Relaxed structures: amorphous Zn50Ge29W16Hf5 oxide

A learned potential made each cell by melting and quenching, and DFT then relaxed it at 0 K.

A cell of the glass, with its volume free (Ge11Hf2O63W6Zn19), relaxed in r2SCAN+rVV10:
101
Lattice="11.1676 0 0 0 11.1676 0 0 0 11.1676" pbc="T T T"
Ge 6.911 5.66 0.031
Zn 0.031 8.456 0.066
Ge 9.44 1.92 0.199
Ge 3.103 7.852 0.17
Zn 6.145 8.551 0.222
Zn 3.974 4.237 0.341
O 7.729 1.967 0.36
O 9.987 0.266 0.472
O 1.933 0.387 0.688
O 5.899 4.407 0.778
O 1.011 5.281 0.787
O 3.804 6.413 0.855
O 10.176 3.295 0.982
O 1.721 8.532 1.041
Ge 8.826 10.248 1.061
O 9.691 8.759 1.344
O 7.202 6.606 1.527
O 5.735 0.786 1.66
Zn 6.622 2.674 1.788
O 9.978 5.895 1.852
Zn 1.9 10.138 2.056
O 3.153 4.001 2.206
O 6.097 9.024 2.184
Zn 8.803 7.351 2.437
Ge 0.455 5.601 2.502
Zn 3.029 5.958 2.599
Ge 6.443 10.687 2.643
O 8.2 10.781 2.638
Zn 6.057 5.556 2.734
Zn 9.827 3.352 2.987
O 3.571 9.989 3.023
O 10.367 1.474 3.052
O 7.966 3.166 3.21
O 1.449 6.733 3.304
Zn 4.627 8.382 3.279
O 5.576 3.521 3.351
O 4.588 6.508 3.521
Ge 3.851 3.28 3.646
O 3.432 1.567 3.688
O 0.185 4.292 3.687
O 0.926 10.485 3.671
Ge 4.004 0.026 4.203
O 5.802 10.96 4.301
W 0.002 0.662 4.382
O 8.804 7.03 4.379
Ge 7.045 3.606 4.664
O 6.682 5.397 4.742
O 1.095 1.854 5.147
O 3.324 4.123 5.093
Zn 1.355 3.809 5.208
O 5.031 8.44 5.231
Zn 4.943 6.326 5.385
O 9.903 0.041 5.475
O 8.6 4.152 5.598
O 6.197 2.568 5.765
W 8.523 5.985 5.817
O 3.71 10.67 5.857
O 7.375 9.379 6.22
W 5.642 9.716 6.391
Zn 9.046 10.016 6.692
O 10.05 6.072 6.779
O 5.817 0.26 7.027
O 7.378 6.649 7.024
Zn 2.914 0.747 7.121
O 1.762 4.013 7.214
O 4.459 6.06 7.172
O 10.612 2.656 7.299
O 1.068 0.353 7.433
O 4.049 2.224 7.449
O 10.443 8.762 7.408
O 7.925 1.998 7.601
W 6.05 2.101 7.699
Hf 3.787 4.268 7.717
O 2.01 9.04 7.71
O 5.219 8.841 7.932
W 0.536 9.933 8.127
Ge 9.501 1.595 8.171
O 5.804 3.857 8.158
O 9.715 11.046 8.24
Zn 5.861 6.832 8.27
Ge 0.623 3.354 8.374
Zn 10.365 7.008 8.363
Zn 3.532 9.058 8.964
O 5.973 1.362 9.323
O 3.281 11.155 9.252
O 0.229 4.728 9.375
O 1.454 2.227 9.517
O 3.359 4.526 9.614
O 9.869 2.357 9.715
O 2.428 7.435 9.764
O 0.523 9.88 9.897
Zn 1.875 5.64 10.135
O 6.247 6.916 10.149
O 10.447 7.008 10.212
W 2.635 1.169 10.444
O 8.342 4.987 10.514
O 4.305 9.057 10.861
Zn 6.432 0.588 10.962
O 3.922 2.195 11.043
Hf 10.233 5.127 11.066
O 7.457 10.048 11.106

A cell of the glass, with its volume free (Ge11Hf2O63W6Zn19), relaxed in r2SCAN+rVV10:
101
Lattice="10.8671 0 0 0 10.8671 0 0 0 10.8671" pbc="T T T"
O 7.867 7.955 0.008
O 2.304 9.525 0.048
O 8.328 1.848 0.405
Ge 9.516 3.294 0.445
W 2.085 3.584 0.517
Zn 6.54 0.904 0.55
O 10.813 7.876 0.742
O 3.657 4.466 0.805
O 10.859 10.77 0.793
O 5.365 8.84 1.124
O 7.851 10.331 1.077
O 9.27 4.912 1.169
O 5.972 5.974 1.272
W 1.046 9.303 1.263
Zn 0.128 5.961 1.359
O 2.189 2.153 1.619
W 7.061 8.743 1.587
O 2.056 7.457 1.915
O 5.478 1.596 2.034
O 1.124 4.349 2.001
O 9.956 2.507 2.082
Hf 9.301 0.605 2.243
Zn 7.736 5.272 2.292
O 8.065 7.242 2.503
O 1.845 9.797 2.794
O 10.037 9.383 2.856
O 6.778 3.75 2.998
Hf 0.81 2.625 3.224
O 6.993 9.382 3.261
O 7.725 1.112 3.366
O 10.559 6.507 3.397
Ge 9.41 7.876 3.451
W 6.209 2.162 3.563
W 2.681 7.541 3.614
O 10.779 0.859 3.682
O 4.189 8.425 3.779
O 3.01 5.862 4.102
O 5.032 0.583 4.486
O 8.495 5.178 4.52
Zn 0.734 10.182 4.474
O 2.351 2.436 4.565
O 0.088 3.846 4.602
Zn 5.501 9.612 4.625
O 4.761 2.965 4.659
Ge 10.274 5.396 4.837
O 1.518 8.162 4.829
Zn 3.24 4.199 4.913
Ge 3.615 1.357 5.25
O 9.279 8 5.201
O 6.487 8.099 5.364
O 7.175 2.492 5.455
O 2.435 10.854 5.572
Ge 7.704 4.119 5.722
Ge 7.938 8.516 6.221
O 6.176 4.828 6.292
O 10.86 6.07 6.291
Zn 5.977 6.637 6.438
Zn 0.382 7.863 6.481
O 0.222 9.768 6.457
O 8.335 10.178 6.575
Zn 5.362 3.073 6.737
O 3.36 4.455 6.907
O 5.099 9.963 6.85
O 3.787 1.828 6.959
O 4.141 7.205 6.954
O 8.749 4.28 7.096
Ge 1.608 10.596 7.146
O 7.655 7.45 7.625
Ge 4.136 8.844 7.739
Zn 2.267 2.806 7.84
Ge 3.295 5.9 7.861
Zn 9.951 3.044 7.982
O 0.709 4.002 8.019
O 2.512 9.384 8.051
Zn 5.818 0.274 8.208
O 1.204 1.083 8.16
O 1.749 6.662 8.166
O 6.073 2.195 8.331
Ge 8.824 10.516 8.255
O 9.226 1.342 8.506
Zn 8.324 5.516 8.618
Ge 0.569 5.523 8.892
O 9.985 6.478 9.014
O 10.13 9.732 9.118
O 7.303 10.173 9.054
Zn 6.783 8.201 9.284
O 4.852 8.48 9.288
Zn 7.621 2.441 9.376
O 3.99 5.624 9.432
O 6.583 5.811 9.491
O 8.918 3.833 9.641
Zn 4.581 2.236 9.716
Zn 0.087 0.851 9.831
O 2.812 2.887 9.76
Zn 9.649 8.101 10.07
O 5.076 0.457 10.197
O 1.164 5.212 10.535
O 0.263 2.705 10.636
O 5.91 3.468 10.687
W 5.365 5.166 10.681
Zn 4.185 9.71 10.7

A cell of the glass, with its volume free (Ge11Hf2O63W6Zn19), relaxed in r2SCAN+rVV10:
101
Lattice="11.0067 0 0 0 11.0067 0 0 0 11.0067" pbc="T T T"
Zn 0.593 1.364 0.073
O 6.54 5.573 0.107
O 10.934 8.705 0.061
O 9.905 0.185 0.394
Zn 6.758 2.232 0.569
Zn 6.953 7.373 0.781
O 2.348 1.278 0.92
W 9.789 3.844 0.856
Ge 5.054 5.068 0.91
O 5.106 3.305 0.981
Zn 5.43 10.081 0.967
O 8.01 9.602 1.058
O 2.128 6.753 1.198
O 5.369 8.282 1.307
O 0.352 4.481 1.401
O 2.344 9.284 1.632
O 10.372 2.169 1.855
Zn 3.827 2.264 1.889
Ge 9.27 0.793 1.96
Ge 2.588 10.925 2.046
O 7.664 1.448 2.19
O 8.621 4.177 2.176
Zn 3.737 7.733 2.219
O 8.268 7.356 2.285
O 4.314 0.221 2.358
O 4.665 5.821 2.427
Zn 0.999 5.916 2.466
Ge 8.32 9.152 2.857
O 9.567 10.439 3.023
O 1.469 0.39 3.317
Zn 7.638 2.979 3.416
O 6.861 9.741 3.63
O 10.428 6.043 3.708
O 3.171 2.379 3.817
O 5.774 3.378 3.86
Ge 8.777 6.626 3.865
Zn 5.033 10.279 3.981
Zn 5.591 5.353 4.059
O 3.907 8.643 4.102
O 1.885 5.784 4.161
O 8.93 8.313 4.448
W 1.29 1.778 4.555
O 0.8 3.479 4.607
O 7.511 5.644 4.596
Ge 4.711 2.291 4.761
O 10.613 1.154 4.911
O 5.229 0.729 5.198
O 8.352 2.762 5.172
W 0.55 5.579 5.408
Zn 7.592 9.589 5.421
O 4.524 6.161 5.458
Ge 4.216 7.881 5.65
Ge 9.284 1.585 6.026
O 9.923 5.054 6.001
O 0.581 7.224 6.044
O 1.977 1.212 6.09
O 4.395 3.235 6.245
Zn 8.099 4.496 6.159
O 5.718 8.716 6.183
O 8.589 0.024 6.298
Zn 3.44 5.09 6.649
O 1.545 4.757 6.87
O 3.163 7.967 7.068
O 8.177 8.497 7.1
Zn 9.684 9.725 7.273
O 0.624 10.001 7.255
O 10 2.193 7.539
O 7.173 3.422 7.564
Ge 5.424 3.353 7.721
Zn 1.234 7.952 7.692
Ge 6.602 8.728 7.77
O 3.37 10.796 7.893
W 1.703 0.336 7.977
O 4.778 4.93 8.095
O 7.666 6.102 8.316
O 6.396 10.373 8.318
O 1.723 2.108 8.415
Hf 0.547 3.738 8.538
O 9.737 4.635 8.53
O 10.45 7.323 8.518
O 4.933 2.185 8.866
Zn 8.623 2.884 8.854
O 5.689 7.798 8.924
Zn 3.887 8.439 8.873
O 9.305 10.138 9.129
W 9.186 6.295 9.221
Hf 5.011 0.263 9.316
Zn 5.887 5.912 9.277
O 2.185 7.686 9.548
O 1.435 5.056 9.662
O 1.272 10.901 9.692
O 3.895 9.873 10.238
O 10.835 2.938 10.28
O 8.401 7.784 10.31
O 3.997 5.638 10.594
Ge 2.327 6.207 10.568
O 8.338 2.957 10.74
W 9.377 9.429 10.729
Zn 1.931 9.274 10.758
O 9.493 5.486 10.885
O 5.96 0.601 10.997

A cell of the glass, with its volume free (Ge11Hf2O63W6Zn19), relaxed in r2SCAN+rVV10:
101
Lattice="10.8689 0 0 0 10.8689 0 0 0 10.8689" pbc="T T T"
O 9.955 6.805 0.094
O 0.653 1.574 0.422
O 3.343 2.366 0.424
O 8.902 2.401 0.4
O 2.571 5.252 0.434
O 5.551 6.938 0.41
Ge 7.971 9.412 0.412
Zn 7.144 1.622 0.746
O 1.501 7.924 0.826
O 5.252 4.272 1.003
O 4.827 9.384 1.197
O 7.861 10.849 1.377
W 2.121 1.632 1.458
O 10.619 9.84 1.48
O 7.784 5.53 1.615
O 7.917 8.141 1.573
Zn 1.292 4.77 1.749
Ge 9.445 6.168 1.663
O 2.666 0.043 2.105
O 10.26 4.626 2.057
Zn 9.118 3.117 2.244
O 7.104 2.81 2.282
Zn 6.529 7.062 2.287
O 1.63 2.819 2.702
W 5.706 3.958 2.723
Zn 1.535 7.535 2.713
Zn 9.268 10.643 2.694
O 10.295 7.275 2.751
W 4.407 9.86 2.827
O 5.001 0.658 3.066
O 4.132 3.271 3.139
O 9.662 1.573 3.348
O 3.249 8.484 3.344
O 1.878 5.686 3.404
O 5.814 5.66 3.413
O 5.862 9.072 3.769
O 8.616 9.628 4.244
Zn 9.356 7.819 4.26
Zn 2.591 3.614 4.362
O 6.283 3.296 4.641
O 0.917 0.323 4.727
Zn 5.075 1.692 4.733
O 1.296 7.875 4.775
Ge 10.402 1.387 4.927
O 10.408 5.465 4.96
O 7.974 6.789 5.045
Ge 7.026 9.758 5.011
Zn 6.951 5.071 5.12
Ge 1.238 6.043 5.086
O 3.471 10.174 5.116
O 3.277 2.014 5.328
Ge 2.953 8.444 5.349
O 6.467 0.477 5.468
O 0.258 2.886 5.515
Ge 2.375 0.583 5.701
O 4.122 7.259 5.715
Zn 7.575 2.125 5.807
O 2.32 4.809 5.8
O 9.187 1.018 6.108
Ge 10.099 4.214 6.149
O 8.377 3.921 6.248
O 7.003 8.855 6.531
Ge 7.576 7.196 6.74
O 6.367 5.841 6.863
O 0.888 6.559 6.886
O 2.316 8.812 7.117
O 10.334 9.321 7.065
O 1.95 0.576 7.389
Zn 4.5 6.49 7.399
O 6.273 2.429 7.458
Ge 0.666 8.186 7.485
Zn 1.953 4.878 7.701
Zn 9.618 0.034 7.817
O 10.767 4.385 7.758
O 8.889 6.873 7.825
Zn 6.963 4.304 8.033
Zn 1.283 2.156 8.213
O 4.729 10.776 8.25
O 7.752 0.238 8.417
W 6.154 0.968 8.53
Zn 2.858 10.097 8.539
O 5.704 7.604 8.625
O 2.653 3.278 8.722
O 10.397 1.649 8.793
O 3.269 5.889 8.784
Hf 9.914 5.723 9.181
O 0.559 7.586 9.196
O 5.551 4.566 9.34
O 8.25 4.758 9.468
O 3.493 8.651 9.848
O 1.179 10.069 9.912
Hf 3.776 4.189 10.095
O 9.302 9.296 10.13
O 5.946 1.665 10.158
Zn 2.314 6.879 10.192
W 5.231 8.301 10.16
O 6.554 9.588 10.204
Ge 10.284 2.577 10.279
O 0.051 4.188 10.263
Zn 6.816 5.14 10.748
W 0.195 8.951 10.86

A cell of the glass, with its volume free (Ge11Hf2O63W6Zn19), relaxed in r2SCAN+rVV10:
101
Lattice="11.0127 0 0 0 11.0127 0 0 0 11.0127" pbc="T T T"
O 4.486 6.405 0.037
O 2.336 0.65 0.312
Zn 0.576 10.556 0.364
O 10.825 3.834 0.484
Zn 4.601 3.018 0.587
Ge 2.06 7.977 0.65
Ge 3.944 10.996 0.778
O 5.892 8.577 0.855
O 2.979 4.216 1.037
O 0.701 8.887 1.241
O 10.463 0.85 1.265
W 7.496 9.467 1.398
O 4.598 1.391 1.579
Zn 10.218 7.568 1.611
O 7.416 0.209 1.661
O 8.416 4.623 1.674
Ge 10.123 4.347 2.03
O 2.856 7.207 2.057
O 3.66 9.858 2.118
O 6.308 3.261 2.188
O 8.773 8.589 2.317
Hf 4.797 7.95 2.446
Zn 2.046 5.366 2.489
O 0.079 5.756 2.468
O 6.04 6.271 2.53
Zn 6.181 1.312 2.693
Ge 10.698 1.257 2.937
W 6.813 4.747 3.076
O 6.289 9.271 3.179
O 10.211 3.019 3.27
Zn 2.38 10.63 3.388
O 1.297 1.133 3.458
O 9.391 0.356 3.707
O 0.801 9.398 3.989
O 3.049 5.291 4.14
O 8.233 4.835 4.151
O 3.551 2.579 4.293
O 5.598 4.405 4.438
O 4.428 8.147 4.375
O 5.936 0.781 4.484
Zn 9.159 3.407 5.038
Hf 5.608 9.86 4.976
O 3.497 10.446 5.031
Zn 3.134 7.01 5.129
W 3.88 3.964 5.215
Ge 8.869 0.262 5.36
W 0.414 8.85 5.603
O 1.393 7.362 5.737
O 9.815 8.083 5.677
O 8.259 1.875 5.766
O 7.01 6.5 5.789
O 7.604 10.127 5.776
Zn 6.147 1.777 6.135
O 10.343 10.692 6.228
O 2.04 1.453 6.399
O 2.364 4.176 6.421
O 9.563 4.753 6.413
Zn 8.855 6.585 6.396
O 4.356 6.184 6.457
W 2.926 0.026 6.709
O 4.851 3.238 6.664
O 5.652 8.712 6.763
O 1.562 9.716 6.873
O 4.81 0.309 6.98
W 5.877 6.902 7.095
Zn 7.917 9.434 7.582
Zn 10.64 0.383 7.993
O 9.707 2.404 8.032
Ge 9.901 4.184 8.016
O 8.039 7.604 7.956
Ge 1.995 4.169 8.095
O 6.585 1.958 8.208
O 6.214 5.348 8.247
O 8.659 0.005 8.443
O 0.467 5.02 8.385
O 2.879 0.041 8.615
Zn 5.231 3.551 8.568
Ge 8.196 1.65 8.815
Zn 5.083 0.741 8.905
O 1.434 2.717 8.885
O 5.51 7.493 8.986
O 3.291 4.894 9.054
O 9.056 4.855 9.34
O 0.415 0.643 9.71
Ge 2.264 1.349 9.654
O 3.923 2.191 9.714
Zn 8.514 7.481 9.853
Ge 5.901 5.962 9.984
Zn 4.827 8.777 10.127
O 8.384 2.258 10.434
O 5.78 4.113 10.426
Zn 10.804 5.511 10.359
O 5.095 10.67 10.471
O 2.983 8.996 10.638
Zn 10.311 2.074 10.799
Zn 7.849 4.208 10.81
Ge 3.103 5.38 10.764
O 7.353 6.259 10.836
O 1.674 6.417 10.788
O 10.123 7.179 10.78
O 8.125 9.319 10.75

A cell of the glass, with its volume free (Ge11Hf2O63W6Zn19), relaxed in r2SCAN+rVV10:
101
Lattice="10.8592 0 0 0 10.8592 0 0 0 10.8592" pbc="T T T"
Zn 0.496 8.193 0.117
O 9.084 3.811 0.239
Ge 4.459 5.106 0.271
O 6.422 5.087 0.568
O 9.552 8.798 0.732
O 10.119 1.707 0.75
Zn 5.179 2.169 0.887
O 0.581 4.908 1.047
O 7.049 8.504 0.979
O 7.175 2.401 1.115
Zn 5.195 9.037 1.08
O 1.935 10.736 1.139
Ge 10.778 3.285 1.317
Zn 9.695 10.76 1.361
O 1.52 2.61 1.737
O 1.088 7.626 1.827
Hf 7.941 4.432 1.888
Zn 2.73 6.798 1.889
O 3.972 5.082 2.021
Ge 8.438 8.012 1.963
O 8.513 6.301 2.051
O 4.25 7.858 2.396
O 5.213 10.419 2.449
O 8.044 10.82 2.607
O 4.172 1.943 2.707
Zn 1.268 0.99 2.763
Zn 2.777 3.512 2.79
O 9.726 3.577 2.757
Zn 7.306 1.778 3.037
Zn 0.32 8.545 3.226
O 10.693 10.552 3.151
O 6.761 3.76 3.298
O 9.103 8.56 3.52
Zn 5.217 4.769 3.696
O 2.61 10.778 3.744
W 4.538 0.485 3.765
Ge 9.077 10.444 3.979
Ge 4.611 7.728 4.079
O 0.82 2.422 4.301
O 8.817 1.663 4.394
O 5.825 6.505 4.39
O 6.047 1.131 4.531
Ge 10.011 2.995 4.549
O 3.586 3.967 4.465
O 1.34 8.596 4.829
O 4.96 9.314 4.795
O 9.118 4.572 4.976
O 3.317 6.933 4.991
Ge 2.156 10.142 5.383
O 8.81 10.291 5.696
O 3.778 0.316 5.758
Zn 7.598 1.102 5.991
O 1.647 5.411 6.017
Ge 3.063 4.28 6.1
Zn 1.074 1.873 6.196
W 1.888 7.255 6.332
O 0.825 10.856 6.283
O 10.18 2.871 6.42
Zn 5.527 6.334 6.373
O 7.438 5.959 6.497
O 7.388 2.984 6.638
O 2.894 8.996 6.58
W 8.415 4.522 6.672
O 0.183 7.65 6.834
W 4.819 9.767 6.828
O 4.55 4.759 6.942
Zn 10.226 9.641 6.914
O 6.279 10.775 6.896
O 2.389 2.965 7.028
O 5.331 8.073 7.191
O 9.701 5.139 7.823
Zn 5.771 3.385 7.857
O 2.663 6.946 7.912
Zn 0.023 3.537 8.134
O 4.703 1.91 8.248
Zn 9.832 7.052 8.401
O 4.077 10.303 8.423
O 9.348 8.988 8.475
O 7.151 4.489 8.674
O 9.479 2.378 8.949
Zn 3.041 2.735 9.002
Ge 5.439 0.612 9.24
O 1.426 3.982 9.322
Zn 3.674 7.581 9.363
O 6.409 9.986 9.44
O 2.107 1.129 9.506
O 6.89 1.77 9.492
O 7.983 7.047 9.598
O 1.359 9.378 9.7
Ge 6.847 5.772 9.793
O 5.106 6.245 9.778
O 0.295 6.688 9.77
Hf 8.061 9.136 9.97
W 8.49 2.042 10.368
Ge 1.232 5.365 10.35
W 2.583 10.506 10.386
O 8.646 0.19 10.521
O 4.243 3.479 10.562
O 3.786 8.934 10.662
O 4.502 0.615 10.772
O 2.845 6.064 10.757
